Relaxed structures from a DFT study of the reaction Si-C + HCl → Si-Cl + H-C of one molecule with one Si-C bond in organosilicate glass (SiCOH) with CH2 as a quarter of its bridges (modelled as Si32C16O48H32)

They can include metastable forms, forms that only their symmetry keeps from distorting, and reference structures, such as a clean host or a free molecule. Many lattices were held, and may come from another functional. Learned potentials proposed many of the starting structures, and made any amorphous part.

A cell of the film after the reaction (16 C, 1 Cl, 33 H, 48 O and 32 Si atoms), relaxed in r2SCAN+rVV10:
130
Lattice="11.7516 0.0653 0.281 0.067 12.158 -0.0849 0.2799 -0.0834 11.991" pbc="T T T"
C 4.579 11.636 0.131
H 5.217 0.32 0.251
Si 2.696 6.594 0.489
C 4.433 7.189 0.485
O 2.134 0.712 0.601
Si 7.993 7.24 0.659
C 5.238 4.205 0.804
O 7.209 10.447 0.922
Si 1.851 2.24 1.049
O 1.623 7.689 1.056
O 0.122 10.937 1.075
H 6.17 3.958 1.33
O 2.732 5.322 1.533
O 9.108 6.438 1.515
H 4.681 7.453 1.517
Si 10.272 11.239 1.572
O 0.388 2.217 1.691
O 7.011 7.983 1.747
H 9.376 1.392 1.925
Si 4.194 11.108 1.874
Si 3.826 4.211 2.014
O 2.67 10.571 1.961
O 2.989 2.8 2.075
Si 6.66 9.518 2.13
O 5.09 9.802 2.304
O 9.725 9.922 2.406
Si 1.113 10.724 2.375
Si 0.943 7.761 2.524
C 9.889 0.674 2.579
O 11.379 6.91 2.784
O 4.453 0.138 3.042
Si 9.846 6.435 2.967
O 0.638 9.28 2.975
Si 11.476 1.436 3.231
H 9.211 0.467 3.419
O 4.426 4.534 3.511
O 9.832 4.894 3.496
O 7.395 9.837 3.536
C 0.82 12.116 3.52
O 2.006 7.188 3.583
Si 8.969 9.435 3.765
H 1.694 0.328 4.021
H 0.799 3.038 4.219
C 9.076 7.623 4.157
H 8.057 7.299 4.409
H 0.248 11.753 4.389
Si 4.651 0.621 4.584
C 11.53 2.7 4.581
H 4.664 6.889 4.605
O 4.671 2.253 4.713
Si 5.049 3.82 4.836
Si 10.288 4.011 4.789
H 7.078 0.287 5.023
O 6.649 4.052 5.008
O 9.485 10.346 5.003
H 9.671 7.513 5.076
Si 2.294 7.078 5.153
O 3.347 0.065 5.414
O 9.013 3.17 5.361
C 6.133 0.013 5.509
H 11.473 2.158 5.534
C 4.072 7.184 5.479
H 6.168 11.074 5.458
O 1.665 5.664 5.67
H 4.324 8.217 5.735
O 10.842 5.13 5.863
O 1.623 8.27 6.032
Si 7.699 3.622 6.222
O 4.487 4.525 6.202
Si 0.358 5.296 6.568
Si 9.909 10.2 6.554
O 10.912 8.952 6.734
Si 4.533 6.038 6.816
O 10.717 11.57 6.908
Si 3.034 0.455 6.963
O 1.937 1.646 6.964
H 8.768 5.764 7.1
H 7.583 9.659 7.135
Si 6.04 0.779 7.217
Si 0.489 8.325 7.189
O 0.696 3.928 7.349
C 6.911 2.397 7.378
Cl 6.321 6.868 7.426
C 8.418 4.803 7.475
O 4.446 0.943 7.585
C 8.489 9.91 7.699
O 2.493 11.354 7.686
Si 0.828 2.426 7.845
H 9.296 4.242 7.829
H 6.197 3.036 7.928
O 11.121 1.784 8.015
H 7.711 2.215 8.113
C 11.84 6.702 8.09
O 3.658 6.002 8.183
H 7.766 4.962 8.333
H 8.744 9.01 8.272
O 6.723 11.987 8.322
Si 10.715 0.263 8.376
O 0.994 9.306 8.383
H 10.816 6.674 8.484
H 0.76 6.393 8.641
Si 1.507 10.784 8.855
Si 8.071 11.284 8.86
O 9.24 0.207 9.037
O 11.926 11.792 9.253
O 1.263 2.389 9.395
O 3.539 3.713 9.499
Si 3.747 5.322 9.666
Si 2.641 2.581 10.209
O 3.452 1.18 10.296
O 5.247 5.511 10.285
H 2.194 7.065 10.305
H 3.141 9.866 10.329
O 7.829 10.746 10.369
H 8.784 8.062 10.468
C 2.396 10.666 10.468
C 2.456 6.09 10.747
H 1.537 5.491 10.76
H 1.686 10.287 11.216
Si 3.31 12.087 11.269
C 9.037 8.386 11.485
H 10.129 8.317 11.578
H 5.382 10.751 11.593
O 2.222 3.072 11.699
Si 8.56 10.174 11.698
Si 5.763 5.717 11.836
O 7.349 6.111 11.817
H 4.866 7.996 11.851
H 5.36 3.322 12.056
O 9.851 11.088 12.09

A cell of the film with the gas or its products, at a minimum along the reaction's path (16 C, 1 Cl, 33 H, 48 O and 32 Si atoms), relaxed in r2SCAN+rVV10:
130
Lattice="12.08 0.0068 0.0927 0.0092 11.5785 -0.2185 0.0942 -0.2168 11.8765" pbc="T T T"
O 8.748 7.137 -0.031
O 8.489 0.601 0.152
O 2.401 2.035 0.334
H 10.23 3.983 0.366
C 6.573 5.425 0.409
H 1.292 9.466 0.358
Si 8.419 5.652 0.624
H 3.803 6.58 0.63
O 11.154 7.97 0.684
Si 1.514 3.247 0.932
Si 3.224 0.79 0.986
O 4.699 1.272 1.38
C 1.423 9.27 1.419
Si 11.336 1.396 1.593
H 2.445 8.899 1.559
Si 8.222 1.001 1.713
O 7.105 2.2 1.686
C 3.95 6.41 1.707
O 0.302 2.619 1.825
O 1.026 6.5 1.802
Si 0.208 7.927 1.78
O 2.331 4.173 1.933
Si 5.481 5.351 1.922
H 6.815 10.646 1.881
H 4.18 7.389 2.148
O 11.918 -0.004 2.158
O 5.102 3.784 2.22
O 2.466 0.265 2.32
Si 5.61 2.254 2.333
Si 1.212 10.836 2.338
C 9.755 1.753 2.422
H 9.588 2.837 2.43
Si 2.366 5.735 2.357
C 8.989 5.833 2.393
H 9.507 6.801 2.409
C 7.559 11.166 2.506
H 9.765 5.102 2.641
H 8.356 10.435 2.704
H 12.002 3.614 3.193
O 6.267 5.939 3.242
H 10.624 8.866 3.438
H 9.866 1.459 3.475
C 11.522 8.239 3.544
Si 7.8 5.839 3.806
O 1.069 10.553 3.935
O 2.344 5.66 3.975
H 11.215 7.29 4.003
C 5.632 1.593 4.057
H 4.753 10.2 4.119
Cl 11.55 4.312 4.206
Si 6.7 0.068 4.327
H 4.608 1.388 4.398
O 2.058 8.203 4.541
O 8.001 4.414 4.617
Si 0.667 9.097 4.566
H 6.167 9.272 4.57
H 6.013 2.393 4.706
H 7.86 8.181 4.652
C 5.658 10.228 4.749
C 8.098 7.192 5.061
Si 2.195 6.703 5.169
H 9.19 7.201 5.223
O 7.911 0.369 5.428
O 0.864 6.474 6.077
O 3.483 6.536 6.108
H 0.454 1.883 6.211
Si 8.238 4.138 6.196
C 0.096 9.228 6.316
H 0.714 3.606 6.454
H 11.157 9.637 6.45
Si 5.019 10.243 6.476
O 7.571 2.712 6.588
O 9.824 4.058 6.556
Si 8.278 1.254 6.726
Si 7.405 6.916 6.772
O 3.974 9.025 6.765
H 0.756 9.928 6.849
O 4.219 0.067 6.949
O 9.881 1.481 6.904
C 0.341 2.696 6.939
O 5.83 7.227 6.924
O 7.54 5.309 7.045
Si 4.278 7.477 7.141
Si 0.214 7.558 7.117
Si 10.616 2.881 7.369
O 10.857 6.957 7.593
H 8.535 8.888 7.657
O 6.16 10.139 7.658
O 7.791 0.567 8.087
C 8.271 7.908 8.072
O 2.844 1.838 8.226
Si 3.807 0.568 8.448
O 1.188 7.68 8.405
Si 1.347 2.419 8.454
O 3.774 7.146 8.652
Si 6.734 11.258 8.705
Si 9.732 7.072 8.759
H 7.545 8.093 8.873
O 2.964 10.937 8.924
O 10.32 3.169 8.965
H 10.548 10.339 8.977
H 9.905 0.397 9.128
O 1.609 3.888 9.101
O 9.255 5.593 9.232
H 5.733 1.848 9.3
C 5.351 0.829 9.449
Si 2.385 7.422 9.448
O 0.552 1.409 9.451
C 10.328 11.222 9.591
O 7.574 10.52 9.894
Si 10.156 4.459 9.962
O 10.445 7.866 10
O 11.604 5.212 10.116
Si 1.063 4.824 10.285
Si 2.449 10.361 10.333
O 1.993 6.155 10.391
O 2.587 8.748 10.356
Si 11.869 0.355 10.502
H 5.128 0.725 10.517
O 0.892 10.761 10.559
Si 8.952 10.779 10.762
O 3.369 10.973 11.532
H 8.816 3.174 11.559
O 1.058 3.953 11.633
C 9.467 4.057 11.62
Si 10 8.002 11.557
H 6.471 4.306 11.69
H 6.341 6.055 11.666
O 9.363 9.494 11.691
O 11.432 1.141 11.854

A cell of the film with the gas or its products, at a minimum along the reaction's path (16 C, 1 Cl, 33 H, 48 O and 32 Si atoms), relaxed in r2SCAN+rVV10:
130
Lattice="12.08 0.0068 0.0927 0.0092 11.5785 -0.2185 0.0942 -0.2168 11.8765" pbc="T T T"
O 8.751 7.261 0.111
H 6.135 6.499 0.34
H 6.583 4.799 0.351
H 1.394 9.363 0.431
O 2.468 1.983 0.621
O 11.133 8.085 0.926
Si 3.442 0.769 1.035
C 6.568 5.705 0.966
Si 1.631 3.292 1.068
H 3.728 6.563 1.114
O 4.918 1.338 1.289
Si 8.28 6.295 1.335
Si 11.484 1.434 1.517
Cl 9.685 4.812 1.526
C 1.526 9.228 1.501
Si 8.321 0.944 1.64
O 0.186 2.837 1.622
H 2.523 8.793 1.639
H 6.779 10.642 1.657
O 7.285 2.219 1.756
O 0.273 0.176 1.988
O 0.957 6.49 1.96
Si 0.247 7.974 1.953
C 3.839 6.37 2.194
O 2.27 4.123 2.279
Si 1.492 10.856 2.339
C 7.555 11.069 2.311
O 2.896 0.077 2.393
C 9.905 1.459 2.447
Si 5.773 2.236 2.369
O 5.203 3.755 2.43
Si 5.409 5.376 2.402
H 8.321 10.29 2.437
Si 2.194 5.687 2.683
H 4.034 7.347 2.659
H 9.75 2.48 2.82
H 7.719 8.138 2.782
C 8.324 7.227 2.905
H 9.346 7.533 3.139
H 10.062 0.826 3.332
H 10.791 9.081 3.62
C 11.647 8.399 3.734
O 6.06 5.886 3.829
O 1.309 10.656 3.939
C 5.712 1.438 4.029
Si 6.771 11.472 3.967
H 4.72 10.176 4.076
H 4.669 1.197 4.271
O 1.874 5.676 4.279
Si 7.576 6.294 4.298
H 11.292 7.506 4.266
H 6.091 9.105 4.285
O 8.381 4.892 4.609
C 5.685 10.073 4.601
O 2.174 8.27 4.748
Si 0.856 9.275 4.664
H 6.041 2.179 4.768
O 8.022 0.123 5.25
Si 2.088 6.778 5.421
H 7.186 8.274 5.747
C 7.711 7.323 5.818
H 8.782 7.586 5.855
O 7.958 2.625 6.003
Si 8.643 4.099 5.992
H 0.929 1.523 6.117
H 1.124 3.272 6.173
O 10.248 3.859 6.157
O 3.447 6.384 6.188
Si 8.521 1.148 6.391
O 0.803 6.829 6.422
C 0.33 9.669 6.371
Si 5.252 10.021 6.397
O 10.148 1.258 6.498
H 11.479 10.253 6.47
C 0.698 2.415 6.715
O 4.277 11.297 6.705
O 4.538 8.635 6.834
H 1.12 10.277 6.834
Si 10.955 2.621 6.971
O 7.939 4.923 7.202
Si 4.326 7.114 7.332
Si 0.171 8.086 7.274
Si 7.33 6.44 7.381
O 6.534 10.146 7.414
O 5.711 6.335 7.569
O 10.676 7.813 7.635
O 7.986 0.718 7.856
O 3.041 1.688 8.206
Si 3.948 0.36 8.396
Si 1.539 2.303 8.371
O 10.63 2.881 8.548
Si 7.001 11.305 8.467
O 1.031 8.166 8.639
O 10.292 5.477 8.683
O 3.487 7.057 8.707
C 8.115 7.246 8.839
Si 9.938 7.039 8.866
H 7.824 8.304 8.851
H 10.695 10.279 8.921
H 10.132 0.361 8.988
O 1.651 3.801 9.019
O 3.114 10.771 8.951
H 5.788 1.778 9.143
C 5.539 0.717 9.28
O 0.749 1.326 9.4
Si 2.179 7.486 9.543
C 10.511 11.2 9.491
H 8.057 3.393 9.569
Si 10.334 4.116 9.567
O 7.81 10.569 9.677
H 7.726 6.798 9.763
O 10.649 7.608 10.22
Si 1.112 4.612 10.324
O 1.563 6.174 10.256
H 5.397 0.568 10.358
C 8.729 3.738 10.364
Si 2.582 10.302 10.399
Si 12.028 0.306 10.458
O 2.669 8.68 10.541
O 11.601 4.362 10.562
O 1.034 10.733 10.598
Si 9.11 10.833 10.649
H 8.282 4.625 10.815
H 8.798 2.956 11.125
O 3.53 11.011 11.517
O 9.5 9.54 11.575
O 1.767 4.038 11.666
Si 10.091 8.032 11.672
O 11.492 1.067 11.782
O 8.646 0.406 11.921

A cell of the film after the reaction (16 C, 1 Cl, 33 H, 48 O and 32 Si atoms), relaxed in r2SCAN+rVV10:
130
Lattice="12.08 0.0068 0.0927 0.0092 11.5785 -0.2185 0.0942 -0.2168 11.8765" pbc="T T T"
O 8.721 7.279 0.106
H 6.124 6.442 0.305
H 6.608 4.753 0.383
H 1.293 9.444 0.418
O 2.455 1.985 0.619
O 11.104 8.089 0.928
Si 3.433 0.771 1.024
C 6.566 5.681 0.965
Si 1.623 3.301 1.052
H 3.722 6.551 1.096
O 4.909 1.343 1.274
Si 8.267 6.306 1.331
Si 11.476 1.447 1.508
Cl 9.698 4.844 1.515
H 2.497 8.824 1.535
C 1.492 9.259 1.472
Si 8.311 0.955 1.625
O 0.169 2.857 1.59
H 6.78 10.646 1.633
O 7.271 2.227 1.746
O 0.953 6.512 1.944
Si 0.233 7.99 1.941
O 0.269 0.208 2.011
C 3.831 6.372 2.178
O 2.252 4.135 2.266
Si 1.485 10.872 2.342
C 7.554 11.073 2.291
O 2.896 0.078 2.385
C 9.893 1.481 2.428
Si 5.76 2.236 2.362
O 5.186 3.752 2.439
Si 5.398 5.373 2.4
H 8.323 10.298 2.413
H 4.027 7.355 2.63
Si 2.183 5.699 2.67
H 9.734 2.508 2.781
H 7.701 8.146 2.782
C 8.308 7.235 2.902
H 9.33 7.544 3.134
H 10.045 0.865 3.325
H 10.792 9.099 3.615
C 11.644 8.412 3.727
O 6.046 5.89 3.825
O 1.317 10.661 3.941
Si 6.768 11.465 3.949
C 5.703 1.427 4.018
H 4.725 10.155 4.053
H 4.661 1.18 4.259
O 1.859 5.687 4.265
Si 7.563 6.296 4.293
H 11.282 7.518 4.254
H 6.104 9.095 4.272
O 8.366 4.89 4.595
C 5.689 10.061 4.581
O 2.17 8.274 4.749
Si 0.854 9.28 4.662
H 6.029 2.167 4.76
O 8.02 0.114 5.233
Si 2.076 6.78 5.416
C 7.708 7.315 5.818
H 7.192 8.272 5.755
H 8.781 7.569 5.854
O 7.953 2.618 5.979
Si 8.636 4.093 5.973
H 0.919 1.52 6.094
O 10.242 3.855 6.133
H 1.119 3.268 6.157
O 3.431 6.374 6.183
Si 8.515 1.142 6.372
O 0.79 6.833 6.415
C 0.318 9.674 6.367
Si 5.253 10.008 6.377
O 10.143 1.254 6.479
H 11.465 10.254 6.459
C 0.69 2.411 6.696
O 4.267 11.277 6.686
O 4.548 8.616 6.812
H 1.103 10.284 6.835
Si 10.948 2.618 6.951
O 7.936 4.909 7.191
Si 4.323 7.101 7.319
Si 0.161 8.09 7.27
Si 7.324 6.424 7.375
O 6.531 10.141 7.397
O 5.703 6.313 7.554
O 10.667 7.819 7.638
O 7.979 0.717 7.837
O 3.029 1.668 8.18
Si 3.939 0.343 8.375
Si 1.533 2.292 8.351
Si 6.993 11.304 8.448
O 10.62 2.879 8.527
O 1.031 8.172 8.629
O 10.299 5.477 8.674
O 3.488 7.061 8.697
C 8.103 7.22 8.841
Si 9.93 7.035 8.863
H 7.797 8.273 8.873
H 10.673 10.291 8.899
O 3.112 10.754 8.937
H 10.121 0.377 8.981
O 1.657 3.79 8.999
H 5.769 1.774 9.114
C 5.527 0.712 9.256
O 0.738 1.322 9.384
Si 2.177 7.485 9.531
C 10.498 11.208 9.477
H 8.05 3.413 9.566
Si 10.335 4.112 9.552
O 7.799 10.573 9.663
H 7.726 6.75 9.759
O 1.556 6.167 10.228
O 10.632 7.605 10.222
H 5.387 0.566 10.334
Si 1.116 4.605 10.301
Si 12.021 0.302 10.443
C 8.734 3.74 10.358
Si 2.577 10.294 10.387
O 11.607 4.344 10.544
O 2.664 8.672 10.539
O 1.026 10.724 10.574
Si 9.098 10.842 10.636
H 8.301 4.623 10.829
H 8.804 2.947 11.107
O 3.516 11.014 11.505
O 1.777 4.041 11.645
O 9.488 9.551 11.565
Si 10.068 8.04 11.668
O 11.492 1.051 11.775
O 8.634 0.419 11.905

A cell of the film with the gas or its products, at a minimum along the reaction's path (16 C, 1 Cl, 33 H, 48 O and 32 Si atoms), relaxed in r2SCAN+rVV10:
130
Lattice="11.7516 0.0653 0.281 0.067 12.158 -0.0849 0.2799 -0.0834 11.991" pbc="T T T"
Si 5.61 5.712 0.131
H 5.12 3.33 0.204
O 7.216 6.023 0.214
H 4.781 8.015 0.191
C 4.521 11.633 0.204
H 5.146 0.325 0.349
Si 2.779 6.617 0.598
O 1.974 0.658 0.688
C 4.551 7.104 0.762
Si 8.118 7.24 0.806
C 5.224 4.095 0.987
O 7.228 10.444 0.958
Si 1.68 2.191 1.113
O 1.7 7.686 1.213
O 0.132 10.895 1.192
O 2.659 5.255 1.511
H 6.078 3.795 1.608
O 9.414 6.67 1.598
Si 10.277 11.154 1.628
H 4.736 7.32 1.819
H 9.351 1.304 1.876
O 0.26 2.231 1.852
O 7.151 7.999 1.891
Si 4.196 11.019 1.924
Si 3.701 4.129 2.048
O 2.666 10.526 2.048
O 2.879 2.721 2.067
Si 6.716 9.528 2.199
O 5.127 9.729 2.319
O 9.748 9.869 2.508
Si 1.123 10.741 2.495
C 9.802 0.592 2.58
Si 1.127 7.8 2.734
O 4.463 0.008 3.111
Si 10.015 6.53 3.113
O 0.686 9.304 3.143
O 11.596 6.89 3.151
H 9.046 0.386 3.35
Si 11.308 1.413 3.341
O 4.147 4.44 3.586
O 9.824 4.974 3.57
O 7.423 9.908 3.613
C 0.745 0.026 3.685
O 2.35 7.403 3.719
H 1.691 0.521 3.942
Si 8.984 9.454 3.882
C 9.099 7.651 4.269
H 8.072 7.269 4.35
Si 4.585 0.484 4.647
H 0.403 2.821 4.636
H 0.42 11.819 4.561
O 4.165 2.053 4.699
C 11.1 2.599 4.761
Si 4.688 3.563 4.834
H 4.964 6.747 4.75
H 7.034 0.719 4.925
O 6.317 3.563 4.874
Si 10.123 4.152 4.948
O 9.519 10.351 5.127
H 9.574 7.517 5.25
Si 2.615 7.093 5.284
H 6.508 11.3 5.348
C 6.223 0.217 5.468
O 3.531 11.879 5.489
H 10.841 2.001 5.646
O 1.78 5.728 5.59
O 8.747 3.777 5.717
C 4.407 6.967 5.672
O 10.918 5.22 5.907
H 4.747 7.943 6.039
Si 7.216 3.794 6.244
O 4.224 4.22 6.241
O 1.995 8.257 6.253
Si 0.516 5.304 6.51
H 7.177 6.257 6.499
O 11.197 8.923 6.61
Si 10.135 10.146 6.611
Si 4.837 5.622 6.872
O 2.046 1.471 6.977
C 6.692 5.414 7.01
O 10.924 11.53 6.964
Si 3.146 0.285 7.07
O 0.888 3.848 7.093
Si 6.145 0.816 7.239
Si 0.694 8.297 7.222
C 6.961 2.456 7.529
H 7.98 9.292 7.454
O 4.555 0.847 7.663
Si 0.983 2.409 7.753
C 0.294 6.593 7.817
H 7.962 2.237 7.931
C 8.838 9.817 7.893
O 2.632 11.252 7.895
O 11.259 1.787 8.011
H 7.013 5.447 8.06
O 6.896 11.877 8.195
O 4.101 5.84 8.314
Si 10.861 0.275 8.404
H 6.409 2.911 8.367
H 11.038 6.616 8.529
O 0.973 9.295 8.477
H 1.001 6.36 8.624
H 9.292 9.108 8.602
H 5.571 10.253 8.692
Cl 5.277 9.006 8.869
Si 8.244 11.272 8.872
O 9.362 0.245 9.018
Si 1.55 10.732 8.994
O 0.281 11.768 9.061
O 1.406 2.569 9.291
Si 4.011 5.309 9.847
O 3.722 3.703 9.852
Si 2.64 2.601 10.314
H 2.558 7.209 10.323
O 3.35 1.143 10.406
O 7.899 10.845 10.401
O 5.483 5.503 10.529
H 8.275 8.019 10.551
H 3.078 9.784 10.566
C 2.342 10.597 10.639
H 1.73 5.695 10.7
C 2.691 6.22 10.789
H 9.92 8.189 11.169
C 8.861 8.329 11.428
H 1.587 10.273 11.368
Si 3.215 12.058 11.391
H 5.314 10.78 11.607
O 1.991 3.001 11.746
Si 8.553 10.142 11.713
O 9.918 10.928 12.125

A cell of the film with the gas or its products, at a minimum along the reaction's path (16 C, 1 Cl, 33 H, 48 O and 32 Si atoms), relaxed in r2SCAN+rVV10:
130
Lattice="11.7516 0.0653 0.281 0.067 12.158 -0.0849 0.2799 -0.0834 11.991" pbc="T T T"
Si 2.862 6.545 0.395
C 4.637 7.012 0.483
H 5.629 0.168 0.643
O 2.341 0.666 0.565
Si 8.175 7.1 0.602
C 5.304 3.996 0.779
O 7.295 10.277 0.836
O 1.785 7.609 1.021
Si 1.788 2.108 1.077
O 0.172 10.921 1.188
H 6.171 3.689 1.378
O 2.79 5.215 1.359
O 9.432 6.496 1.426
H 4.849 7.22 1.535
C 5.216 0.224 1.642
Si 10.311 11.098 1.628
H 4.624 1.135 1.749
O 7.178 7.816 1.692
O 0.377 1.952 1.799
O 2.775 10.592 1.764
Si 3.822 4.081 1.894
H 9.382 1.237 1.994
O 2.935 2.721 2.024
Si 6.723 9.336 2.017
O 5.134 9.539 2.081
Si 4.306 10.947 2.205
H 6.063 0.308 2.341
O 9.799 9.753 2.421
Si 1.266 10.692 2.389
Si 1.203 7.699 2.537
C 9.844 0.49 2.653
Si 10.058 6.414 2.932
O 11.625 6.847 2.93
O 0.875 9.221 2.973
H 9.122 0.27 3.449
Si 11.406 1.262 3.357
O 4.356 4.333 3.413
O 9.901 4.847 3.376
O 7.393 9.708 3.449
O 2.389 7.215 3.528
C 0.93 12.047 3.604
Si 8.96 9.318 3.745
O 4.228 11.315 3.77
H 1.779 0.415 3.985
C 9.14 7.517 4.112
H 8.126 7.108 4.225
O 4.272 1.848 4.372
H 0.525 2.837 4.499
H 0.557 11.6 4.535
Si 4.796 3.352 4.629
H 4.956 6.695 4.612
C 11.231 2.561 4.681
O 6.415 3.305 4.773
Si 10.179 4.077 4.789
Si 4.465 0.315 4.917
O 9.397 10.275 4.977
H 6.897 0.571 5.08
Si 2.607 6.993 5.114
H 9.644 7.39 5.08
O 1.771 5.647 5.481
C 4.384 6.839 5.538
H 11.019 2.025 5.617
O 8.815 3.683 5.569
C 6.113 0.126 5.705
O 10.894 5.245 5.695
H 6.387 11.208 5.682
O 3.257 0.045 5.943
O 4.261 4.013 6.015
H 4.725 7.782 5.985
O 1.94 8.208 5.988
Si 7.29 3.672 6.126
H 7.115 6.141 6.214
Si 0.448 5.321 6.353
O 11.18 9.054 6.453
Si 10.028 10.193 6.456
Si 4.819 5.429 6.662
O 10.698 11.658 6.736
C 6.686 5.308 6.787
O 0.723 3.877 6.986
Si 0.665 8.318 6.987
H 7.864 9.377 7.271
Si 6.125 0.86 7.414
Si 3.121 0.503 7.472
O 1.994 1.652 7.467
C 7.098 2.436 7.517
C 8.748 9.825 7.746
H 8.118 2.134 7.802
H 7.019 5.424 7.826
O 4.575 1.063 7.93
Si 0.749 2.573 7.873
C 11.951 6.71 7.887
O 11.1 1.845 7.964
O 4.068 5.611 8.101
O 2.708 11.306 8.12
Si 10.729 0.302 8.233
H 10.926 6.7 8.277
O 1.037 9.258 8.252
O 6.842 11.906 8.337
H 6.716 2.99 8.388
H 0.869 6.423 8.448
H 9.165 9.048 8.401
Si 8.207 11.231 8.838
Si 1.433 10.684 8.897
O 9.298 0.225 8.964
O 11.926 11.775 9.06
O 0.933 3.014 9.419
Si 3.97 5.164 9.655
O 3.522 3.596 9.752
O 2.666 1.131 10.089
H 2.668 7.176 10.148
Si 2.279 2.701 10.253
O 5.471 5.292 10.292
O 7.997 10.699 10.344
H 8.598 7.965 10.371
H 1.724 5.727 10.493
C 2.724 6.17 10.594
C 1.806 10.606 10.667
Cl 4.771 11.261 10.686
H 2.308 9.691 10.995
Si 2.905 12.022 11.031
H 10.143 8.11 11.212
H 0.868 10.682 11.213
C 9.059 8.239 11.33
Si 8.676 10.034 11.645
O 1.911 3.003 11.789
Si 5.946 5.507 11.859
O 7.552 5.853 11.892
H 5.149 7.837 11.903
H 5.443 3.137 12.004
O 9.982 10.899 12.106

A cell of the film after the reaction (16 C, 1 Cl, 33 H, 48 O and 32 Si atoms), relaxed in r2SCAN+rVV10:
130
Lattice="11.7516 0.0653 0.281 0.067 12.158 -0.0849 0.2799 -0.0834 11.991" pbc="T T T"
Si 2.858 6.541 0.395
C 4.634 7.008 0.484
H 5.619 0.172 0.632
O 2.354 0.661 0.556
Si 8.169 7.102 0.603
C 5.299 3.99 0.773
O 7.292 10.278 0.843
O 1.781 7.604 1.021
Si 1.795 2.099 1.071
O 0.17 10.922 1.188
H 6.167 3.676 1.365
O 2.787 5.209 1.356
O 9.431 6.505 1.426
H 4.845 7.216 1.537
C 5.216 0.223 1.636
Si 10.309 11.101 1.631
O 7.173 7.816 1.695
H 4.63 1.136 1.757
O 0.384 1.939 1.792
O 2.772 10.593 1.767
Si 3.821 4.078 1.891
H 9.386 1.245 1.986
O 2.936 2.716 2.023
Si 6.718 9.336 2.021
O 5.128 9.538 2.08
Si 4.303 10.948 2.202
H 6.07 0.296 2.326
O 9.798 9.764 2.437
Si 1.262 10.691 2.391
Si 1.199 7.697 2.538
C 9.843 0.497 2.649
Si 10.052 6.42 2.933
O 11.621 6.847 2.934
O 0.872 9.219 2.971
H 9.116 0.283 3.444
Si 11.406 1.263 3.354
O 4.36 4.334 3.408
O 9.89 4.853 3.377
O 2.386 7.214 3.529
O 7.384 9.709 3.454
C 0.924 12.045 3.607
Si 8.952 9.324 3.755
O 4.234 11.32 3.765
H 1.772 0.41 3.992
C 9.134 7.521 4.116
H 8.121 7.111 4.227
O 4.279 1.852 4.368
H 0.529 2.859 4.47
H 0.546 11.598 4.537
Si 4.801 3.356 4.626
H 4.961 6.722 4.621
C 11.237 2.572 4.671
O 6.419 3.31 4.773
Si 10.177 4.082 4.787
Si 4.469 0.319 4.913
O 9.377 10.278 4.995
H 6.899 0.574 5.079
Si 2.605 6.996 5.116
H 9.639 7.391 5.082
O 1.773 5.647 5.485
C 4.381 6.849 5.546
H 11.044 2.041 5.614
O 8.819 3.687 5.575
C 6.115 0.128 5.703
O 10.896 5.251 5.69
H 6.389 11.21 5.679
O 3.26 0.047 5.937
O 4.263 4.019 6.01
H 4.709 7.791 6.006
O 1.934 8.211 5.987
Si 7.292 3.674 6.128
H 7.118 6.144 6.22
Si 0.448 5.322 6.353
O 11.166 9.033 6.44
Si 10.025 10.183 6.467
Si 4.819 5.434 6.662
C 6.686 5.31 6.79
O 10.714 11.637 6.754
O 0.716 3.876 6.985
Si 0.657 8.317 6.983
H 7.884 9.337 7.318
Si 6.126 0.86 7.412
Si 3.122 0.501 7.466
O 1.996 1.653 7.459
C 7.102 2.435 7.516
H 8.122 2.125 7.79
H 7.015 5.425 7.831
C 8.76 9.818 7.771
O 4.575 1.06 7.928
Si 0.748 2.57 7.868
C 11.956 6.709 7.89
O 11.101 1.84 7.955
O 4.066 5.613 8.1
O 2.705 11.302 8.109
Si 10.735 0.299 8.241
O 1.014 9.271 8.242
H 10.936 6.694 8.291
O 6.845 11.905 8.333
H 6.73 2.986 8.393
H 0.885 6.423 8.443
H 9.206 9.068 8.44
Si 8.208 11.233 8.844
Si 1.431 10.687 8.895
O 9.3 0.226 8.966
O 11.933 11.792 9.082
O 0.933 3.005 9.415
O 3.522 3.595 9.746
Si 3.969 5.164 9.654
O 2.671 1.126 10.08
H 2.662 7.174 10.149
Si 2.282 2.696 10.247
O 5.469 5.295 10.291
H 8.558 7.972 10.374
O 7.992 10.715 10.354
H 1.722 5.723 10.493
C 2.721 6.168 10.594
C 1.823 10.593 10.661
Cl 4.784 11.267 10.671
H 2.341 9.682 10.974
Si 2.915 12.017 11.022
H 10.12 8.106 11.184
H 0.892 10.655 11.223
C 9.039 8.241 11.324
Si 8.669 10.037 11.649
O 1.917 2.995 11.784
Si 5.943 5.505 11.859
O 7.548 5.85 11.897
H 5.145 7.835 11.906
H 5.431 3.137 11.993
O 9.981 10.892 12.111
